Relaxed structures: amorphous AlBN2 on GaN

The learned potential PET-MAD made the insulator by melting and quenching. DFT then relaxed each cell, the stacks only partly.

A periodic stack with two interfaces, and hydrogen caps where the channel is cut (Al40B40Ga120H18N206), relaxed in r2SCAN:
424
Lattice="9.5674 5.5237 0 -9.5674 5.5237 0 0 0 47.5194" pbc="T T T"
Ga -9.448 5.578 0.048
Ga 6.412 5.521 0.105
Ga -1.522 8.286 0.101
Ga 3.191 5.564 0.312
N 3.17 1.928 0.538
N -1.585 4.557 0.55
N 0.027 1.9 0.632
N -4.742 4.595 0.553
N 1.563 4.671 0.574
N 0.042 7.326 0.635
N 3.195 7.415 0.612
N -7.919 4.624 0.739
N 4.777 4.6 0.662
N 6.387 7.341 0.715
N -3.163 7.384 0.711
N -1.529 10.139 0.676
Ga 3.176 1.856 2.53
Ga -4.778 4.604 2.545
Ga -1.591 4.59 2.53
Ga -3.181 1.85 2.613
Ga 0 1.853 2.558
Ga -7.969 4.606 2.62
Ga 1.565 4.596 2.578
Ga 4.795 4.591 2.635
Ga -3.186 7.364 2.622
Ga 0.012 7.352 2.574
Ga 3.188 7.399 2.6
Ga -1.576 10.129 2.611
N 0 0 3.237
N -4.784 2.762 3.237
N -1.595 2.762 3.237
N 1.595 2.762 3.237
N 4.784 2.762 3.237
N -6.378 5.524 3.237
N -3.189 5.524 3.237
N 0 5.524 3.237
N 3.189 5.524 3.237
N 6.378 5.524 3.237
N -1.595 8.286 3.237
N 1.595 8.286 3.237
Ga 0 0 5.194
Ga -4.784 2.762 5.194
Ga -1.595 2.762 5.194
Ga 1.595 2.762 5.194
Ga 4.784 2.762 5.194
Ga -6.378 5.524 5.194
Ga -3.189 5.524 5.194
Ga 0 5.524 5.194
Ga 3.189 5.524 5.194
Ga 6.378 5.524 5.194
Ga -1.595 8.286 5.194
Ga 1.595 8.286 5.194
N -3.189 1.841 5.835
N 0 1.841 5.835
N 3.189 1.841 5.835
N -7.973 4.603 5.835
N -4.784 4.603 5.835
N -1.595 4.603 5.835
N 1.595 4.603 5.835
N 4.784 4.603 5.835
N 7.973 4.603 5.835
N -3.189 7.365 5.835
N 0 7.365 5.835
N 3.189 7.365 5.835
Ga -3.189 1.841 7.792
Ga 0 1.841 7.792
Ga 3.189 1.841 7.792
Ga -7.973 4.603 7.792
Ga -4.784 4.603 7.792
Ga -1.595 4.603 7.792
Ga 1.595 4.603 7.792
Ga 4.784 4.603 7.792
Ga 7.973 4.603 7.792
Ga -3.189 7.365 7.792
Ga 0 7.365 7.792
Ga 3.189 7.365 7.792
N 0 0 8.432
N -4.784 2.762 8.432
N -1.595 2.762 8.432
N 1.595 2.762 8.432
N 4.784 2.762 8.432
N -6.378 5.524 8.432
N -3.189 5.524 8.432
N 0 5.524 8.432
N 3.189 5.524 8.432
N 6.378 5.524 8.432
N -1.595 8.286 8.432
N 1.595 8.286 8.432
Ga 0 0 10.389
Ga -4.784 2.762 10.389
Ga -1.595 2.762 10.389
Ga 1.595 2.762 10.389
Ga 4.784 2.762 10.389
Ga -6.378 5.524 10.389
Ga -3.189 5.524 10.389
Ga 0 5.524 10.389
Ga 3.189 5.524 10.389
Ga 6.378 5.524 10.389
Ga -1.595 8.286 10.389
Ga 1.595 8.286 10.389
N -3.189 1.841 11.029
N 0 1.841 11.029
N 3.189 1.841 11.029
N -7.973 4.603 11.029
N -4.784 4.603 11.029
N -1.595 4.603 11.029
N 1.595 4.603 11.029
N 4.784 4.603 11.029
N 7.973 4.603 11.029
N -3.189 7.365 11.029
N 0 7.365 11.029
N 3.189 7.365 11.029
H -3.189 1.841 12.049
H 0 1.841 12.049
H 3.189 1.841 12.049
H -7.973 4.603 12.049
H -1.595 4.603 12.049
H 4.784 4.603 12.049
H -3.189 7.365 12.049
H 0 7.365 12.049
H 3.189 7.365 12.049
H -3.189 1.841 16.009
H 0 1.841 16.009
H 3.189 1.841 16.009
H -7.973 4.603 16.009
H -1.595 4.603 16.009
H 4.784 4.603 16.009
H -3.189 7.365 16.009
H 0 7.365 16.009
H 3.189 7.365 16.009
N -3.189 1.841 17.029
N 0 1.841 17.029
N 3.189 1.841 17.029
N -7.973 4.603 17.029
N -4.784 4.603 17.029
N -1.595 4.603 17.029
N 1.595 4.603 17.029
N 4.784 4.603 17.029
N 7.973 4.603 17.029
N -3.189 7.365 17.029
N 0 7.365 17.029
N 3.189 7.365 17.029
Ga 0 0 17.669
Ga -4.784 2.762 17.669
Ga -1.595 2.762 17.669
Ga 1.595 2.762 17.669
Ga 4.784 2.762 17.669
Ga -6.378 5.524 17.669
Ga -3.189 5.524 17.669
Ga 0 5.524 17.669
Ga 3.189 5.524 17.669
Ga 6.378 5.524 17.669
Ga -1.595 8.286 17.669
Ga 1.595 8.286 17.669
N 0 0 19.626
N -4.784 2.762 19.626
N -1.595 2.762 19.626
N 1.595 2.762 19.626
N 4.784 2.762 19.626
N -6.378 5.524 19.626
N -3.189 5.524 19.626
N 0 5.524 19.626
N 3.189 5.524 19.626
N 6.378 5.524 19.626
N -1.595 8.286 19.626
N 1.595 8.286 19.626
Ga -3.189 1.841 20.266
Ga 0 1.841 20.266
Ga 3.189 1.841 20.266
Ga -7.973 4.603 20.266
Ga -4.784 4.603 20.266
Ga -1.595 4.603 20.266
Ga 1.595 4.603 20.266
Ga 4.784 4.603 20.266
Ga 7.973 4.603 20.266
Ga -3.189 7.365 20.266
Ga 0 7.365 20.266
Ga 3.189 7.365 20.266
N -3.189 1.841 22.223
N 0 1.841 22.223
N 3.189 1.841 22.223
N -7.973 4.603 22.223
N -4.784 4.603 22.223
N -1.595 4.603 22.223
N 1.595 4.603 22.223
N 4.784 4.603 22.223
N 7.973 4.603 22.223
N -3.189 7.365 22.223
N 0 7.365 22.223
N 3.189 7.365 22.223
Ga 0 0 22.863
Ga -4.784 2.762 22.863
Ga -1.595 2.762 22.863
Ga 1.595 2.762 22.863
Ga 4.784 2.762 22.863
Ga -6.378 5.524 22.863
Ga -3.189 5.524 22.863
Ga 0 5.524 22.863
Ga 3.189 5.524 22.863
Ga 6.378 5.524 22.863
Ga -1.595 8.286 22.863
Ga 1.595 8.286 22.863
N 0 0 24.82
N -4.784 2.762 24.82
N -1.595 2.762 24.82
N 1.595 2.762 24.82
N 4.784 2.762 24.82
N -6.378 5.524 24.82
N -3.189 5.524 24.82
N 0 5.524 24.82
N 3.189 5.524 24.82
N 6.378 5.524 24.82
N -1.595 8.286 24.82
N 1.595 8.286 24.82
Ga -3.163 1.843 25.427
Ga 3.17 7.367 25.442
Ga 1.598 10.121 25.44
Ga -0.012 1.858 25.466
Ga -4.784 4.626 25.465
Ga -1.569 4.6 25.481
Ga 1.574 4.603 25.468
Ga 4.784 4.578 25.465
Ga 7.953 4.597 25.479
Ga 0.005 7.341 25.502
Ga -6.379 7.361 25.485
Ga -3.204 7.374 25.488
N -0.068 1.847 27.435
N -3.168 1.865 27.359
N 4.743 4.539 27.43
N -1.517 4.587 27.387
N 1.586 4.604 27.407
N -6.424 7.309 27.401
N 0.004 7.309 27.438
N -3.24 7.387 27.423
N 1.536 10.101 27.365
N -4.794 4.612 27.468
N 7.878 4.628 27.513
N 3.16 7.374 27.476
Ga -4.766 2.75 27.803
Ga 9.528 5.53 27.845
Ga 3.175 5.498 27.893
Ga -3.114 5.525 27.998
Ga -1.6 8.252 28.045
Ga 1.573 2.748 28.069
Ga -6.462 5.505 28.141
Ga 6.202 5.61 28.098
Ga -1.615 2.817 28.182
Ga -4.889 8.207 28.213
Ga 1.495 8.3 28.161
Ga 0.029 5.488 28.301
N -2.611 5.57 29.789
N 5.381 6.225 29.841
N 1.55 2.707 29.895
N -1.412 7.872 29.887
N -2.017 3.079 30.034
N -6.818 5.347 29.992
N 1.527 8.582 30.023
N 0.58 5.18 30.12
N -5.16 7.909 30.082
B -2.365 6.853 30.307
B 2.596 9.494 30.325
B 6.466 5.426 30.457
B 1.164 3.871 30.559
N 6.339 4.035 30.608
B -2.339 4.409 30.598
N 7.783 6.089 30.747
Al -6.783 7.093 30.685
B -4.048 8.365 30.771
B -2.15 2.004 30.981
Al 0.131 8.009 31.047
Al 5.085 7.502 31.074
B -2.066 8.774 31.055
N 3.805 8.798 31.093
N -2.948 7.51 31.536
B 0.523 5.404 31.615
B 8.737 5.401 31.615
N -0.966 9.438 31.806
N 1.243 4.158 32.014
N -2.375 4.588 32.029
N -3.031 2.205 32.156
B -5.75 3.816 32.318
N -0.112 6.561 32.297
N 2.299 1.771 32.508
Al -2.066 6.273 32.647
N 0.031 0.379 32.666
B -2.749 3.48 32.845
B 2.003 3.307 32.918
B 1.184 1.006 33.175
N -5.873 4.261 33.539
Al -0.648 9.898 33.622
N 2.569 3.514 34.197
N -2.911 3.665 34.291
Al -0.042 6.905 34.303
Al -6.384 7.291 34.324
N 0.618 8.738 34.301
N -2.155 6.676 34.442
Al -7.452 4.317 34.457
Al -4.495 4.629 34.742
N -7.989 6.244 34.654
N -4.682 6.49 34.917
B -3.433 7.26 34.95
N 7.764 4.606 35.004
N 5.581 5.991 35.14
N 0.161 5.287 35.17
Al -1.638 4.94 35.321
B 6.976 5.759 35.412
Al -3.479 2.232 35.482
Al 1.536 4.114 35.603
B -2.099 8.961 35.841
N -3.551 8.47 35.865
B 0.846 1.118 35.979
Al 4.74 4.662 36.059
Al 0.454 9.242 36.178
N 2.421 9.383 36.191
N -4.645 3.503 36.297
N -2.048 1.304 36.358
N 0.758 2.524 36.526
N -1.06 8.323 36.563
B 3.516 8.522 36.647
N 3.029 4.292 36.753
N -9.129 5.526 36.84
N -2.236 4.209 36.965
Al -1.069 2.753 37.102
Al -4.437 7.142 37.079
B -3.666 3.973 37.382
Al -7.259 5.231 37.494
N -6.142 6.719 37.463
N 3.334 7.407 37.454
Al 8.351 5.802 37.78
Al 2.218 2.391 38.082
B 3.484 4.501 38.06
N 4.932 4.975 38.087
Al -1.429 7.969 38.285
N -3.096 7.036 38.507
Al 4.629 6.84 38.621
N -4.118 4.179 38.72
N 7.484 4.379 38.743
Al 1.998 7.773 38.814
N -1.021 1.932 38.888
B 5.982 4.276 38.872
N 2.191 9.632 38.889
N 0.163 7.274 38.972
N 2.685 3.998 39.236
Al -2.975 5.399 39.444
N 1.377 1.304 39.489
B 0.28 2.141 39.63
Al -5.692 3.912 39.716
N 6.166 6.946 39.657
B -2.185 2.182 39.787
B -3.708 7.534 39.808
N 5.473 3.364 39.892
B 0.067 6.235 39.903
B 1.518 4.457 40.024
N 3.538 7.594 39.998
Al -7.944 5.129 40.276
N -1.2 5.437 40.314
N 0.44 3.461 40.411
B -0.92 4.051 40.63
N 1.335 5.762 40.568
Al -1.557 9.836 40.615
Al 3.968 3.931 40.767
B 5.94 6.123 40.784
N -1.982 3.104 40.917
N -3.844 6.501 40.855
N -6.278 4.865 41.244
B 3.668 6.9 41.207
N 4.585 5.691 41.29
N -1.518 8.175 41.33
N 0.231 9.925 41.273
N 7.137 5.714 41.502
Al -5.551 6.491 41.773
Al -2.103 6.53 41.774
B -0.262 8.516 41.917
N 3.185 2.779 42.026
Al -1.81 2.02 42.4
Al 1.272 3.074 42.357
Al 1.409 6.29 42.421
N 3.179 7.263 42.544
Al 3.089 9.229 42.761
Al -9.285 5.37 42.887
N 0.366 7.703 42.931
N 0.003 1.773 42.97
B 7.178 5.517 42.952
Al 4.596 6.136 43.211
N 1.13 4.667 43.316
N -2.17 5.686 43.395
N 8.198 4.785 43.521
N 6.416 6.697 43.565
N -4.805 3.904 43.717
N -7.646 4.914 43.699
N -5.445 6.522 43.713
Al 3.964 2.879 43.842
Al -3.915 5.503 44.087
N 4.461 4.612 44.214
B -6.551 5.731 44.375
B -4.664 3.044 44.702
B 0.71 4.494 44.676
B -1.656 5.73 44.728
Al 0.107 7.646 44.761
Al -0.091 1.819 44.937
B 6.529 6.883 45.139
B 5.455 4.37 45.199
N -0.231 5.637 45.306
B 1.527 10.142 45.263
Al -1.409 10.156 45.284
N 1.037 3.249 45.454
N -1.802 2.119 45.556
N -2.893 6.115 45.622
B -2.878 7.646 45.574
N 5.16 7.65 45.63
N -1.563 8.284 45.624
N -4.123 8.431 45.619
N 1.37 8.66 45.615
N -6.768 5.42 45.714
N 6.438 5.356 45.72
N -9.348 5.526 45.656
Ga 1.523 2.871 47.305
Ga -0.062 5.538 47.335
Ga -1.629 2.67 47.368
Ga 1.586 8.371 47.437
Ga -6.376 5.554 47.498
Ga -3.143 5.559 47.498
Ga 4.848 8.223 47.464
Ga -4.74 8.282 47.501

A periodic stack with two interfaces, and hydrogen caps where the channel is cut (Al40B40Ga120H18N206), relaxed in r2SCAN:
424
Lattice="9.5674 5.5237 0 -9.5674 5.5237 0 0 0 47.3563" pbc="T T T"
Ga 1.651 2.731 0.09
Ga -6.312 5.559 0.122
Ga 1.68 8.273 0.062
Ga 3.271 5.509 0.337
N -1.478 4.591 0.507
N -1.549 10.057 0.538
N -3.086 1.907 0.591
N 1.636 4.598 0.613
N 4.866 4.585 0.63
N -3.139 7.372 0.616
N 0.048 1.814 0.664
N 3.248 1.881 0.738
N -7.923 4.597 0.666
N -4.719 4.619 0.684
N 0.131 7.345 0.719
N 3.284 7.354 0.681
Ga -3.168 1.858 2.535
Ga -1.58 4.587 2.53
Ga -1.59 10.114 2.534
Ga -0.01 1.836 2.594
Ga 3.201 1.848 2.638
Ga -7.974 4.608 2.605
Ga -4.771 4.603 2.607
Ga 1.58 4.597 2.622
Ga 4.82 4.586 2.608
Ga -3.186 7.367 2.565
Ga 0.01 7.362 2.627
Ga 3.204 7.385 2.638
N 0 0 3.237
N -4.784 2.762 3.237
N -1.595 2.762 3.237
N 1.595 2.762 3.237
N 4.784 2.762 3.237
N -6.378 5.524 3.237
N -3.189 5.524 3.237
N 0 5.524 3.237
N 3.189 5.524 3.237
N 6.378 5.524 3.237
N -1.595 8.286 3.237
N 1.595 8.286 3.237
Ga 0 0 5.194
Ga -4.784 2.762 5.194
Ga -1.595 2.762 5.194
Ga 1.595 2.762 5.194
Ga 4.784 2.762 5.194
Ga -6.378 5.524 5.194
Ga -3.189 5.524 5.194
Ga 0 5.524 5.194
Ga 3.189 5.524 5.194
Ga 6.378 5.524 5.194
Ga -1.595 8.286 5.194
Ga 1.595 8.286 5.194
N -3.189 1.841 5.835
N 0 1.841 5.835
N 3.189 1.841 5.835
N -7.973 4.603 5.835
N -4.784 4.603 5.835
N -1.595 4.603 5.835
N 1.595 4.603 5.835
N 4.784 4.603 5.835
N 7.973 4.603 5.835
N -3.189 7.365 5.835
N 0 7.365 5.835
N 3.189 7.365 5.835
Ga -3.189 1.841 7.792
Ga 0 1.841 7.792
Ga 3.189 1.841 7.792
Ga -7.973 4.603 7.792
Ga -4.784 4.603 7.792
Ga -1.595 4.603 7.792
Ga 1.595 4.603 7.792
Ga 4.784 4.603 7.792
Ga 7.973 4.603 7.792
Ga -3.189 7.365 7.792
Ga 0 7.365 7.792
Ga 3.189 7.365 7.792
N 0 0 8.432
N -4.784 2.762 8.432
N -1.595 2.762 8.432
N 1.595 2.762 8.432
N 4.784 2.762 8.432
N -6.378 5.524 8.432
N -3.189 5.524 8.432
N 0 5.524 8.432
N 3.189 5.524 8.432
N 6.378 5.524 8.432
N -1.595 8.286 8.432
N 1.595 8.286 8.432
Ga 0 0 10.389
Ga -4.784 2.762 10.389
Ga -1.595 2.762 10.389
Ga 1.595 2.762 10.389
Ga 4.784 2.762 10.389
Ga -6.378 5.524 10.389
Ga -3.189 5.524 10.389
Ga 0 5.524 10.389
Ga 3.189 5.524 10.389
Ga 6.378 5.524 10.389
Ga -1.595 8.286 10.389
Ga 1.595 8.286 10.389
N -3.189 1.841 11.029
N 0 1.841 11.029
N 3.189 1.841 11.029
N -7.973 4.603 11.029
N -4.784 4.603 11.029
N -1.595 4.603 11.029
N 1.595 4.603 11.029
N 4.784 4.603 11.029
N 7.973 4.603 11.029
N -3.189 7.365 11.029
N 0 7.365 11.029
N 3.189 7.365 11.029
H -3.189 1.841 12.049
H 0 1.841 12.049
H 3.189 1.841 12.049
H -7.973 4.603 12.049
H -1.595 4.603 12.049
H 4.784 4.603 12.049
H -3.189 7.365 12.049
H 0 7.365 12.049
H 3.189 7.365 12.049
H -3.189 1.841 16.009
H 0 1.841 16.009
H 3.189 1.841 16.009
H -7.973 4.603 16.009
H -1.595 4.603 16.009
H 4.784 4.603 16.009
H -3.189 7.365 16.009
H 0 7.365 16.009
H 3.189 7.365 16.009
N -3.189 1.841 17.029
N 0 1.841 17.029
N 3.189 1.841 17.029
N -7.973 4.603 17.029
N -4.784 4.603 17.029
N -1.595 4.603 17.029
N 1.595 4.603 17.029
N 4.784 4.603 17.029
N 7.973 4.603 17.029
N -3.189 7.365 17.029
N 0 7.365 17.029
N 3.189 7.365 17.029
Ga 0 0 17.669
Ga -4.784 2.762 17.669
Ga -1.595 2.762 17.669
Ga 1.595 2.762 17.669
Ga 4.784 2.762 17.669
Ga -6.378 5.524 17.669
Ga -3.189 5.524 17.669
Ga 0 5.524 17.669
Ga 3.189 5.524 17.669
Ga 6.378 5.524 17.669
Ga -1.595 8.286 17.669
Ga 1.595 8.286 17.669
N 0 0 19.626
N -4.784 2.762 19.626
N -1.595 2.762 19.626
N 1.595 2.762 19.626
N 4.784 2.762 19.626
N -6.378 5.524 19.626
N -3.189 5.524 19.626
N 0 5.524 19.626
N 3.189 5.524 19.626
N 6.378 5.524 19.626
N -1.595 8.286 19.626
N 1.595 8.286 19.626
Ga -3.189 1.841 20.266
Ga 0 1.841 20.266
Ga 3.189 1.841 20.266
Ga -7.973 4.603 20.266
Ga -4.784 4.603 20.266
Ga -1.595 4.603 20.266
Ga 1.595 4.603 20.266
Ga 4.784 4.603 20.266
Ga 7.973 4.603 20.266
Ga -3.189 7.365 20.266
Ga 0 7.365 20.266
Ga 3.189 7.365 20.266
N -3.189 1.841 22.223
N 0 1.841 22.223
N 3.189 1.841 22.223
N -7.973 4.603 22.223
N -4.784 4.603 22.223
N -1.595 4.603 22.223
N 1.595 4.603 22.223
N 4.784 4.603 22.223
N 7.973 4.603 22.223
N -3.189 7.365 22.223
N 0 7.365 22.223
N 3.189 7.365 22.223
Ga 0 0 22.863
Ga -4.784 2.762 22.863
Ga -1.595 2.762 22.863
Ga 1.595 2.762 22.863
Ga 4.784 2.762 22.863
Ga -6.378 5.524 22.863
Ga -3.189 5.524 22.863
Ga 0 5.524 22.863
Ga 3.189 5.524 22.863
Ga 6.378 5.524 22.863
Ga -1.595 8.286 22.863
Ga 1.595 8.286 22.863
N 0 0 24.82
N -4.784 2.762 24.82
N -1.595 2.762 24.82
N 1.595 2.762 24.82
N 4.784 2.762 24.82
N -6.378 5.524 24.82
N -3.189 5.524 24.82
N 0 5.524 24.82
N 3.189 5.524 24.82
N 6.378 5.524 24.82
N -1.595 8.286 24.82
N 1.595 8.286 24.82
Ga 3.181 1.843 25.398
Ga 1.585 4.592 25.437
Ga 4.786 4.606 25.423
Ga 3.178 7.379 25.418
Ga -3.172 1.844 25.513
Ga -0.024 1.836 25.465
Ga -7.995 4.621 25.513
Ga -4.791 4.605 25.451
Ga -1.602 4.599 25.489
Ga -3.199 7.359 25.539
Ga -0.006 7.372 25.487
Ga -1.606 10.109 25.512
N 3.098 1.85 27.282
N 4.723 4.647 27.343
N 3.108 7.4 27.344
N -0.12 1.824 27.379
N -4.877 4.57 27.374
N -1.618 4.623 27.413
N 1.555 4.559 27.395
N -3.187 1.844 27.524
N -8.086 4.678 27.525
N -3.308 7.344 27.541
N -0.024 7.39 27.451
N -1.708 10.04 27.474
Ga 3.118 5.546 27.891
Ga 1.467 2.675 27.954
Ga 4.611 2.822 28.011
Ga -0.024 5.529 28.03
Ga -6.404 5.584 27.997
Ga 4.734 8.272 27.986
Ga 6.303 5.482 28.093
Ga 1.546 8.359 28.057
Ga -1.574 2.816 28.248
Ga -3.247 5.429 28.167
Ga 9.333 5.566 28.224
Ga -1.666 8.206 28.237
N 3.711 3.173 29.735
B 2.849 2.004 29.914
N -3.507 4.907 29.911
N 0.308 5.455 29.937
N 3.078 5.904 29.921
N -6.321 6.106 29.882
N 4.427 7.709 29.924
N 1.478 2.456 29.957
N 8.728 5.917 29.967
B 4.54 6.222 30.033
N -1.207 3.319 30.06
N 5.68 5.352 30.075
B 2.973 7.417 30.067
N -1.38 7.891 30.098
N 1.856 8.319 30.166
Al 1.974 4.327 30.331
B -0.721 4.572 30.481
Al 0.256 7.235 30.725
Al -4.648 5.97 30.792
Al -4.066 3.449 30.886
Al 0.404 1.252 30.974
Al 4.949 3.766 30.967
Al -7.024 4.668 31.021
Al 7.226 5.977 30.976
B -2.301 7.65 31.133
N -3.839 7.63 31.299
B -1.6 2.985 31.524
N -2.88 2.257 31.713
N -5.321 4.475 31.833
N -1.071 4.508 31.983
N -8.174 5.639 32.057
B 0.147 3.762 32.319
N 1.495 4.279 32.299
N -0.331 2.364 32.371
N -1.996 7.443 32.529
N 4.254 4.119 32.575
B 1.66 5.8 32.628
N 0.546 6.722 32.61
N 7.239 5.26 32.693
B -3.396 7.508 32.782
N 2.95 6.268 33.02
Al 2.91 3.057 33.247
Al -1.181 5.992 33.169
B -1.391 9.992 33.238
B -7.825 6.293 33.269
B 3.657 5.039 33.441
Al 6.455 6.949 33.401
N -6.406 6.671 33.51
Al -5.736 4.626 33.588
B 3.528 7.426 33.705
B -0.447 1.834 33.8
Al 0.861 8.084 33.907
N -0.374 9.44 33.922
N -3.982 7.214 34.036
N 2.74 8.654 33.978
N 0.785 1.253 34.33
N 4.832 7.139 34.268
N -1.689 1.898 34.504
N 2.927 4.37 34.608
B -3.378 5.978 34.58
B -5.328 6.766 34.626
N -2.034 5.55 34.727
N -4.677 5.289 34.983
Al 0.136 10.603 35.257
B -1.928 1.188 35.718
Al 1.891 5.635 35.69
N 1.107 7.376 35.682
N -5.893 7.451 35.941
Al 2.379 8.856 35.923
Al 1.903 1.226 36.066
Al 3.921 3.936 36.125
Al 4.709 6.993 36.133
N -7.872 4.951 36.155
N 8.343 5.586 36.289
Al -1.63 5.061 36.481
N 0.368 4.879 36.63
N 6.455 6.698 36.648
Al -4.409 4.611 36.737
N 3.413 5.65 36.776
N 3.967 8.617 36.833
B 0.625 3.6 36.989
B -4.819 7.466 36.956
B 7.2 5.496 37.142
N 0.903 2.325 37.223
N 5.238 3.26 37.194
N -2.805 3.925 37.266
Al 0.168 7.003 37.314
N -1.615 6.649 37.57
N -4.261 6.336 37.697
Al -2.975 2.363 38.151
B -2.842 6.871 38.157
N 6.921 4.726 38.302
B 3.994 8.514 38.31
B -3.398 9.075 38.256
Al 3.062 6.305 38.435
N 1.403 7.495 38.615
N 4.706 7.325 38.786
Al 0.179 1.77 38.895
N -6.116 3.99 39.164
N -3.232 7.921 39.294
N -1.635 1.792 39.399
Al -4.931 6.865 39.446
Al 1.649 9.396 39.548
N -8.349 5.785 39.573
Al 7.268 5.518 39.94
B -7.39 6.674 39.885
N 3.024 2.218 39.971
N 0.322 3.25 40.031
N 2.821 5.575 40.18
B -1.083 3.076 40.321
Al 1.351 6.755 40.34
B -5.365 4.195 40.402
Al 1.987 3.788 40.638
Al 4.495 6.757 40.553
B -2.461 8.214 40.572
N -4.892 5.504 40.667
N -1.765 9.445 40.797
N 5.949 5.942 41.138
N -1.938 3.839 41.193
N -5.164 3.01 41.345
N 1.389 8.475 41.284
N 0.041 6.459 41.513
N -2.673 7.22 41.732
Al -1.377 5.449 41.901
B 0.128 7.831 41.919
Al -3.444 3.307 42.13
Al -4.277 6.299 42.142
B -1.361 9.765 42.17
B 6.684 6.221 42.304
Al 2.868 8.461 42.385
N 1.929 3.513 42.704
B 3.031 2.775 42.83
N 7.885 5.491 42.776
B -2.162 7.897 42.949
N -0.821 8.513 42.854
N -5.362 7.627 43.014
N -3.754 4.844 43.246
N 6.366 7.356 43.227
N -6.615 4.082 43.761
N -1.332 5.377 43.864
N 3.078 7.026 44.019
N -3.097 7.907 44.139
B -2.717 5.178 44.189
B -4.563 7.983 44.214
Al 0.898 3.842 44.315
Al 7.743 6.48 44.377
Al 5.11 7.005 44.529
Al -5.052 4.813 44.667
B -0.552 6.153 44.848
B 1.85 6.898 44.835
B 3.155 8.412 44.763
Al -7.906 4.681 44.899
N 0.885 5.732 45.071
B -2.618 7.001 45.145
N -0.704 2.543 45.17
B 0.424 1.646 45.339
N 0.196 0.209 45.375
N 4.286 2.572 45.447
N -3.371 5.726 45.447
N 6.291 5.936 45.439
B -6.511 7.269 45.427
N 1.718 2.419 45.452
N -5.044 3.058 45.458
N 1.756 8.253 45.524
N -6.447 5.824 45.586
N -1.271 7.085 45.685
Ga -1.45 2.735 47.13
Ga 6.431 5.553 47.204
Ga -4.707 2.797 47.307
Ga -3.128 5.509 47.335
Ga 0.095 5.601 47.264
Ga -1.455 8.163 47.315
Ga -4.743 8.278 47.282
Ga 0.038 11.017 47.321
